Relaxed structures: amorphous Ge23Ga17Se60

A learned potential made each cell by melting and quenching, and DFT then relaxed it at 0 K.

A cell of the glass, with its volume free (Ga16Ge22Se58), relaxed in r2SCAN+rVV10:
96
Lattice="13.7534 0 0 0 13.7534 0 0 0 13.7534" pbc="T T T"
Ga 6.713 4.221 0.037
Ge 8.408 7.77 0.122
Se 11.027 3.013 0.282
Se 1.282 3.798 0.439
Se 8.897 5.471 0.495
Ga 6.978 0.802 0.562
Ga 12.856 4.72 0.7
Se 10.23 9.142 0.832
Ge 12.272 7.835 0.942
Se 0.116 9.7 0.889
Se 6.404 8.668 0.98
Se 11.071 12.727 1.357
Se 4.712 0.854 1.541
Se 3.87 10.742 1.798
Ga 10.693 1.319 2.003
Ga 8.725 12.453 2.103
Se 6.196 4.371 2.429
Se 1.191 13.704 2.432
Ge 1.99 9.477 2.464
Se 8.318 1.131 2.561
Se 12.25 6.139 2.573
Se 2.244 7.119 2.707
Ga 3.406 12.889 2.792
Ge 8.626 4.825 2.983
Ge 7.143 9.019 3.183
Ga 5.081 2.379 3.475
Se 2.999 3.581 3.505
Se 12.038 2.199 3.718
Ge 12.952 11.17 3.705
Se 8.68 7.253 3.89
Se 8.067 11.079 3.872
Se 11.287 9.525 4.345
Ge 4.158 6.29 4.475
Ge 1.247 0.434 4.732
Se 1.367 10.105 4.663
Se 5.409 8.756 4.806
Ge 1.042 7.534 4.973
Se 0.09 4.458 5.19
Ge 1.743 2.804 5.344
Se 3.29 13.008 5.316
Se 6.2 1.658 5.409
Se 9.461 13.74 5.36
Ge 11.576 0.908 5.646
Ga 7.138 7.354 5.845
Ga 12.452 8.138 5.813
Se 13.265 12.951 5.908
Se 6.314 5.12 6.195
Se 11.193 6.063 6.27
Se 2.819 6.962 6.433
Ga 4.359 1.008 6.783
Se 6.68 11.672 6.759
Ge 9.024 2.814 7.021
Se 2.742 2.718 7.411
Ge 12.953 4.568 7.477
Se 13.515 9.44 7.479
Ga 8.475 13.108 7.506
Se 11.6 2.253 7.613
Se 8.236 8.462 7.621
Ga 9.866 6.817 8.144
Se 10.502 11.751 8.245
Se 3.479 10.192 8.367
Ge 6.624 5.168 8.543
Se 7.988 1.346 8.672
Ge 5.295 11.689 8.655
Se 4.484 0.103 9.002
Ge 13.569 7.575 9.016
Se 8.912 4.737 9.071
Se 5.314 7.09 9.318
Se 0.054 13.178 9.394
Se 5.391 3.546 9.743
Se 11.175 7.795 9.878
Ge 9.551 9.838 9.971
Ge 11.615 12.658 10.132
Se 6.672 11.093 10.518
Se 2.039 5.542 10.585
Ga 2.771 10.171 10.644
Se 12.893 3.433 10.783
Ge 4.46 5.404 10.884
Se 0.585 9.054 10.943
Ga 6.058 8.848 11.026
Se 10.228 0.633 11.205
Se 2.708 1.865 11.205
Ge 1.309 13.671 11.385
Se 8.093 7.664 11.555
Se 11.252 10.927 11.791
Ge 1.232 3.57 11.85
Se 2.852 12.084 12.086
Se 4.011 8.766 12.207
Ga 12.149 1.764 12.3
Se 7.187 2.288 12.533
Ge 1.48 7.315 12.542
Se 12.568 6.462 12.742
Ga 9.954 12.645 12.922
Se 13.554 0.087 13.164
Se 4.844 5.572 13.178
Se 7.647 12.244 13.655

A cell of the glass, with its volume free (Ga18Ge24Se62), relaxed in r2SCAN+rVV10:
104
Lattice="14.1736 0 0 0 14.1736 0 0 0 14.1736" pbc="T T T"
Se 8.377 2.77 0.014
Se 10.989 12.328 0.048
Se 0.65 11.858 0.13
Se 3.539 8.696 0.306
Se 11.64 3.23 0.902
Ga 5.892 12.588 0.988
Se 2.097 5.528 1.091
Ga 1.058 14.085 1.134
Ge 5.96 8.18 1.545
Ge 12.803 11.84 1.518
Se 5.486 0.781 1.63
Ge 1.321 3.35 1.654
Ge 2.464 10.951 1.779
Ge 8.532 10.708 2.08
Se 5.994 5.369 2.295
Se 12.97 14.168 2.298
Se 8.852 8.191 2.498
Ge 13.232 3.665 2.626
Se 6.064 10.866 2.583
Se 0.684 9.166 2.685
Ge 3.711 5.268 2.812
Se 9.381 0.35 2.987
Se 2.427 13.596 3.053
Se 3.087 2.902 3.326
Ge 12.567 9.957 3.28
Ga 7.099 0.759 3.439
Se 9.531 4.772 3.435
Se 13.408 5.951 3.43
Ga 0.318 13.617 4.116
Se 3.318 6.832 4.493
Se 9.546 11.022 4.543
Se 6.397 2.793 4.641
Ge 12.315 2.512 4.709
Ga 11.271 5.67 4.782
Ge 9.057 8.635 4.793
Ge 9.995 1.581 4.934
Ga 1.241 9.673 4.978
Se 3.342 10.769 5.053
Ga 1.109 6.255 5.242
Se 13.612 11.588 5.155
Se 6.288 13.264 5.176
Ga 8.621 3.637 5.323
Ga 2.186 2.58 5.599
Se 6.841 8.323 5.648
Se 0.029 1.251 5.668
Se 10.878 7.722 5.943
Ga 8.326 12.391 6.122
Ga 5.731 1.191 6.347
Se 11.997 4.08 6.426
Se 0.389 8.105 6.52
Se 3.401 0.887 6.658
Se 10.121 13.989 6.741
Se 1.319 4.392 6.863
Se 4.935 4.914 7.267
Ga 3.14 10.996 7.338
Se 8.641 4.878 7.353
Ga 13.138 11.884 7.647
Se 11.325 10.395 7.74
Ge 6.802 8.955 7.919
Se 4.403 8.869 8.285
Se 7.626 11.28 8.258
Ge 6.758 4.032 8.427
Se 6.869 1.514 8.496
Se 0.985 10.732 8.501
Se 13.215 14.124 8.546
Ga 3.064 4.606 8.743
Ga 9.326 0.96 8.769
Se 4.077 12.639 8.881
Ga 9.858 11.034 9.438
Se 13.793 3.466 9.688
Se 7.765 7.75 9.661
Se 12.589 7.266 9.797
Se 3.224 2.583 10.037
Se 9.994 2.887 9.96
Se 2.147 6.465 9.971
Ga 4.417 10.548 10.019
Ge 1.753 12.465 10.219
Se 9.724 13.282 10.454
Ge 0 5.662 10.552
Ge 12.166 13.521 10.568
Se 6.718 4.586 10.713
Se 13.094 11.43 11.086
Ge 12.043 2.829 11.156
Se 2.373 10.139 11.311
Ge 5.042 3.039 11.453
Se 9.759 9.652 11.491
Ge 5.93 7.779 11.623
Se 6.067 10.41 11.724
Se 5.821 0.811 11.789
Ga 11.434 7.608 11.844
Se 12.591 0.823 12.313
Ge 11.571 10.621 12.746
Se 10.084 5.903 12.833
Ge 11.934 4.457 13.028
Se 14.038 5.541 12.951
Ge 4.019 10.434 13.032
Se 4.553 3.983 13.517
Se 7.363 7.983 13.662
Se 12.617 8.768 13.654
Ge 7.006 0.986 13.815
Se 3.855 12.614 13.844
Se 7.855 12.956 13.868
Se 1.535 1.839 14.03
Ge 6.828 4.816 14.04

A cell of the glass, with its volume free (Ga16Ge22Se58), relaxed in r2SCAN+rVV10:
96
Lattice="13.7533 0 0 0 13.7533 0 0 0 13.7533" pbc="T T T"
Se 6.152 0.624 0.017
Se 12.865 6.596 0.049
Ga 11.452 4.636 0.16
Se 5.566 4.172 0.372
Ge 2.135 10.1 0.834
Se 3.425 7.901 1.005
Se 10.299 0.541 1.084
Se 0.201 12.798 1.084
Ge 1.426 5.868 1.151
Ga 12.668 1.106 1.301
Se 9.845 8.125 1.268
Ge 6.787 2.438 1.556
Ge 1.706 3.252 1.641
Se 3.78 11.566 2.026
Ge 9.247 2.428 2.334
Se 0.154 9.389 2.445
Se 10.976 4.195 2.538
Se 7.714 11.999 2.519
Ge 2.169 13.687 2.648
Ga 9.561 6.293 2.748
Se 6.48 8.751 3.03
Se 0.143 2.043 3.112
Ge 3.701 3.304 3.227
Se 7.412 5.395 3.164
Ge 4.339 7.704 3.178
Ga 13.359 11.635 3.204
Ga 9.711 13.097 3.28
Se 5.66 2.005 3.594
Se 0.163 5.864 3.824
Se 3.979 5.542 4.152
Se 10.785 7.739 4.323
Ge 6.84 10.741 4.35
Ga 3.338 11.129 4.324
Se 11.324 11.719 4.343
Se 9.283 1.433 4.448
Ga 0.79 8.129 4.419
Se 1.347 12.446 4.767
Se 3.089 8.745 4.99
Se 2.727 2.607 5.269
Ga 0.986 4.262 5.486
Ga 7.455 5.941 5.518
Se 5.178 11.819 5.648
Ge 8.864 7.96 5.829
Se 8.425 10.286 6.089
Ge 11.969 6.482 6.153
Se 8.825 4.166 6.34
Se 12.885 3.168 6.538
Se 13.395 8.636 6.502
Se 5.439 6.412 6.773
Se 2.038 5.368 7.424
Se 6.33 2.414 7.594
Se 2.977 0.223 7.748
Se 13.234 13.037 7.725
Se 9.467 0.416 7.761
Se 10.17 7.476 7.854
Ga 9.389 5.224 8.336
Ge 1.183 7.576 8.266
Ga 0.057 4.228 8.41
Se 2.943 10.193 8.571
Ge 11.105 12.761 8.714
Ge 4.884 1.087 8.876
Ge 6.107 7.145 8.895
Se 10.542 10.502 8.947
Se 6.976 9.272 9.243
Ge 3.194 12.359 9.485
Se 10.985 3.89 9.632
Se 13.038 6.308 9.551
Ge 9.936 1.792 9.668
Ga 13.718 0.348 9.776
Ga 6.86 3.264 9.782
Se 1.075 2.483 9.88
Se 7.614 5.546 10.036
Se 4.102 6.839 10.187
Ge 13.628 10.527 10.345
Se 5.338 12.985 10.307
Se 4.527 2.981 10.594
Ge 3.42 9.047 10.622
Se 11.437 0.199 10.841
Se 8.111 1.736 11.136
Se 1.405 12.588 11.148
Se 10.285 7.814 11.275
Ge 10.255 10.18 11.341
Ga 6.79 9.473 11.649
Ga 0.345 6.547 11.695
Se 1.304 8.802 11.793
Se 4.549 10.422 12.148
Ga 1.042 3.058 12.229
Se 8.392 11.154 12.34
Se 2.187 5.145 12.363
Se 12.227 10.988 12.362
Ge 4.75 2.303 12.923
Se 12.553 2.588 13.023
Se 9.277 4.77 12.989
Se 6.656 7.486 12.953
Ge 8.954 7.124 13.127
Se 2.499 1.533 13.509

A cell of the glass, with its volume free (Ga18Ge24Se62), relaxed in r2SCAN+rVV10:
104
Lattice="14.1676 0 0 0 14.1676 0 0 0 14.1676" pbc="T T T"
Se 10.775 2.502 0.029
Ge 2.496 1.235 0.655
Se 0.922 7.429 0.656
Se 3.518 3.371 0.764
Se 8.528 10.595 0.831
Ga 13.931 5.351 1.275
Se 0.135 1.003 1.35
Ge 7.239 8.548 1.426
Se 0.217 11.045 1.362
Se 11.637 5.954 1.855
Ge 12.01 11.764 1.875
Se 3.444 13.867 2.108
Ga 10.717 3.666 2.215
Se 8.295 3.808 2.489
Se 3.373 8.695 2.622
Ga 1.041 9.005 2.565
Se 7.995 14.142 2.574
Se 11.099 9.815 2.841
Ge 3.29 3.469 3.11
Se 1.004 4.585 3.346
Se 11.923 13.693 3.325
Ga 14.065 2.399 3.431
Se 5.848 11.376 3.361
Se 4.723 5.349 3.83
Ge 7.305 1.902 4.004
Se 11.857 2.861 4.131
Ge 9.659 13.669 4.135
Ge 3.492 1.033 4.191
Ge 4.125 10.11 4.33
Se 8.432 7.206 4.368
Se 14.019 8.156 4.461
Ge 7.479 4.886 4.699
Ga 12.363 9.856 4.885
Se 1.067 1.014 5.058
Se 9.252 11.643 5.217
Se 2.284 11.17 5.333
Ge 6.907 11.818 5.45
Se 9.317 1.388 5.654
Se 5.028 8.465 5.834
Ge 1.883 8.78 5.985
Se 12.927 11.917 6.057
Se 5.859 13.857 6.079
Ga 4.324 5.084 6.2
Ge 1.629 3.096 6.631
Ge 9.178 7.378 6.586
Se 4.197 2.645 6.713
Se 11.202 8.747 6.765
Ge 6.392 9.959 7.021
Ga 7.76 0.409 7.313
Se 9.382 5.134 7.342
Se 13.215 5.248 7.43
Se 6.129 5.754 7.53
Se 2.441 5.901 7.496
Ga 12.926 7.585 8.082
Se 11.889 0.746 8.208
Se 8.027 8.716 8.221
Se 0.596 9.149 8.237
Ge 13.432 11.21 8.263
Ga 5.688 3.63 8.434
Se 8.628 12.694 8.465
Se 5.002 10.932 8.674
Ga 11.183 5.176 8.794
Se 7.755 2.377 8.85
Se 1.333 2.404 9.111
Se 1.023 12.655 9.135
Ga 13.932 0.561 9.38
Ga 14.087 4.335 9.61
Ge 6.715 12.176 9.712
Ge 3.203 5.944 9.762
Se 11.587 11.231 9.771
Se 11.776 7.25 10.144
Se 4.348 7.974 10.175
Se 5.481 14.13 10.324
Ga 11.289 1.434 10.407
Se 4.295 3.789 10.444
Se 11.802 3.848 10.677
Se 7.872 5.346 10.726
Se 1.109 6.025 10.815
Ga 7.398 1.325 11.068
Ga 12.238 9.457 11.204
Se 7.885 10.902 11.354
Se 9.492 0.193 11.467
Ge 8.326 7.561 11.743
Se 0.456 9.524 11.679
Se 13.13 0.621 11.785
Se 3.342 11.24 11.82
Ge 1.057 12.073 11.859
Ge 6.117 4.471 12.002
Ge 5.821 7.757 12.103
Ga 4.289 13.313 12.393
Se 2.588 0.845 12.499
Se 6.674 2.459 13.031
Se 0.08 4.231 13.394
Se 4.928 5.936 13.395
Se 11.405 9.006 13.468
Ge 6.865 11.148 13.478
Ge 10.921 6.377 13.564
Ga 13.125 2.213 13.727
Ga 13.757 9.234 13.914
Se 5.294 9.354 13.923
Se 11.579 12.562 13.883
Se 6.018 13.25 14.024
Ge 9.654 0.1 14.108
Se 8.483 6.705 14.132

A cell of the glass, with its volume free (Ga16Ge22Se58), relaxed in r2SCAN+rVV10:
96
Lattice="13.8159 0 0 0 13.8159 0 0 0 13.8159" pbc="T T T"
Ge 0.354 1.901 0.195
Ge 7.812 3.367 0.204
Se 12.829 3.871 0.184
Se 8.508 8.866 0.241
Ge 4.542 4.75 0.412
Se 9.336 5.133 0.377
Ge 10.935 9.015 0.394
Se 11.155 11.325 0.457
Ge 13.589 11.69 0.467
Se 5.667 6.9 0.781
Ga 5.445 11.822 0.915
Ge 0.825 6.862 0.964
Se 3.927 13.699 1.066
Se 7.683 12.743 1.27
Ga 8.014 6.749 1.499
Se 2.2 8.764 1.874
Ga 8.153 10.431 2.066
Se 3.678 3.585 2.224
Se 11.681 7.675 2.21
Ga 5.129 1.653 2.27
Se 7.383 2.493 2.306
Se 10.667 0.618 2.402
Ge 13.274 3.921 2.544
Ga 4.414 8.215 2.452
Se 0.706 1.812 2.625
Se 5.775 10.234 2.818
Se 0.216 11.891 2.832
Se 0.951 5.647 3.106
Ga 12.767 -0.001 3.325
Ge 3.522 12.493 3.591
Se 8.132 6.919 3.836
Se 11.357 4.194 3.871
Se 9.633 10.566 3.902
Ge 10.106 8.254 3.984
Se 5.355 0.331 4.359
Ge 10.711 1.927 4.361
Se 4.3 6.893 4.54
Se 1.07 9.358 5.405
Se 1.804 13.5 5.378
Se 12.431 0.829 5.562
Se 8.711 2.223 5.591
Se 3.602 3.365 5.773
Se 4.643 11.014 5.866
Se 11.097 7.434 5.952
Ga 3.752 1 6.068
Ga 2.549 7.555 6.141
Ga 5.84 7.577 6.322
Ga 2.32 11.35 6.369
Se 7.553 9.112 6.934
Se 11.569 11.085 6.924
Se 0.988 5.771 6.97
Se 6.513 5.45 7.277
Se 11.759 4.004 7.441
Ga 13.512 9.884 7.436
Ge 9.623 0.93 7.465
Se 7.905 12.675 7.531
Ge 10.2 9.089 7.582
Ge 2.353 3.882 7.657
Ge 5.5 12.309 7.651
Se 3.966 8.137 7.998
Se 4.315 0.391 8.315
Ge 9.499 4.629 8.337
Se 1.101 2.026 8.42
Ge 8.121 7.15 8.567
Se 1.644 10.858 8.602
Se 12.921 8.062 8.996
Se 8.236 2.32 9.11
Ga 5.092 6.226 9.099
Ge 12.986 3.179 9.208
Ge 1.256 6.764 9.367
Se 5.639 10.763 9.489
Se 3.661 4.296 9.691
Ge 0.688 12.833 9.808
Ga 7.54 12.337 9.915
Se 11.909 1.472 10.441
Se 6.617 7.222 10.556
Se 13.684 5.016 10.703
Ge 9.855 2.633 10.814
Se 10.019 4.934 10.794
Se 12.63 11.533 10.788
Ge 13.214 9.325 11.134
Se 6.186 0.13 11.32
Ga 4.626 11.998 11.35
Se 9.296 11.837 11.357
Ga 1.959 4.251 11.658
Se 2.359 12.632 11.691
Se 1.564 8.851 11.867
Se 11.588 7.925 12.212
Se 2.19 2.076 12.502
Se 5.902 3.633 12.626
Ga 8.073 13.288 12.741
Se 5.185 10.319 12.937
Se 9.331 1.699 13.013
Se 2.845 6.004 13.067
Se 12.923 0.043 13.322
Ge 2.134 10.713 13.489

A cell of the glass, with its volume free (Ga18Ge24Se62), relaxed in r2SCAN+rVV10:
104
Lattice="14.2478 0 0 0 14.2478 0 0 0 14.2478" pbc="T T T"
Se 5.141 5.434 0.31
Se 10.167 0.727 0.446
Se 6.175 1.839 0.527
Ga 7.096 4.153 0.459
Ge 1.707 0.555 0.586
Se 3.702 10.303 0.937
Se 11.729 3.9 1.063
Se 2.208 6.392 1.111
Se 12.751 7.57 1.142
Se 2.493 2.77 1.168
Ga 8.012 0.565 1.55
Ga 9.258 11.245 1.538
Se 7.236 12.593 1.76
Ge 4.468 1.996 2.232
Ga 2.913 8.411 2.188
Se 8.419 9.144 2.248
Se 11.37 12.176 2.312
Ge 0.347 6.834 2.455
Se 0.899 13.676 2.496
Ga 5.539 5.63 2.605
Se 7.962 4.948 2.674
Ge 0.225 2.161 2.99
Se 4.402 14.026 3.111
Se 5.118 7.874 3.248
Ga 11.93 4.176 3.59
Se 1.029 8.715 3.673
Se 8.267 1.156 3.902
Se 14.182 4.929 3.903
Se 11.966 1.733 3.998
Se 4.762 3.61 3.986
Ga 7.214 3.268 4.257
Ge 6.746 13.283 4.332
Ga 8.768 9.479 4.538
Ge 11.297 11.477 4.506
Se 11.289 9.024 4.619
Ge 2.361 14.098 4.633
Se 10.327 5.218 5.032
Se 1.519 1.99 5.071
Se 1.272 11.811 5.219
Se 4.784 10.934 5.284
Se 9.132 11.748 5.514
Ga 5.109 8.565 5.604
Ge 13.24 12.188 6.016
Se 7.473 8.102 6.118
Ge 11.971 1.675 6.408
Ge 5.847 0.278 6.522
Se 7.181 4.183 6.514
Se 3.252 7.624 6.723
Se 3.452 13.924 6.911
Ge 11.696 5.229 6.968
Ga 11.675 8.832 6.995
Ge 3.196 11.35 7.13
Se 13.194 6.993 7.158
Se 9.857 1.198 7.348
Se 13.227 3.459 7.334
Se 13.265 14.15 7.337
Ge 5.733 2.53 7.709
Ge 7.719 10.148 7.688
Se 3.584 3.69 7.842
Se 13.205 10.592 7.82
Ga 8.876 3.2 8.106
Se 7.269 13.347 8.075
Ga 3.9 6.211 8.469
Se 9.868 8.944 8.597
Se 10.07 5.24 8.803
Ge 11.027 11.264 9.183
Se 5.79 9.951 9.354
Se 6.013 6.039 9.541
Se 7.074 2.72 9.725
Se 1.892 5.917 9.847
Se 4.337 14.064 9.996
Ga 6.691 0.23 10.09
Ge 2.699 3.766 10.139
Se 1.134 1.911 10.422
Ge 12.155 4.961 10.446
Ge 13.017 7.762 10.503
Ge 6.01 8.052 10.732
Se 0.677 12.461 10.659
Se 11.893 9.927 11.116
Se 11.462 13.637 11.104
Se 11.578 2.732 11.512
Ge 7.854 10.73 11.467
Ga 3.312 1.099 11.663
Se 0.819 8.475 11.669
Se 4.106 3.349 11.947
Ge 14.126 10.596 11.864
Se 7.997 8.268 11.965
Ga 13.918 2.773 12.215
Se 11.218 6.502 12.244
Se 7.566 0.053 12.259
Se 4.228 7.966 12.331
Ga 13.43 13.276 12.409
Ge 3.559 10.442 12.57
Ga 9.728 13.445 12.702
Se 8.488 4.254 12.848
Se 0.406 4.879 13.026
Se 5.937 11.26 13.016
Se 9.731 11.152 13.436
Se 3.223 13.761 13.452
Ga 10.224 2.889 13.572
Se 13.767 1.01 13.874
Ge 12.631 5.71 13.98
Se 13.741 11.487 13.989
Ge 5.797 9.034 14.223
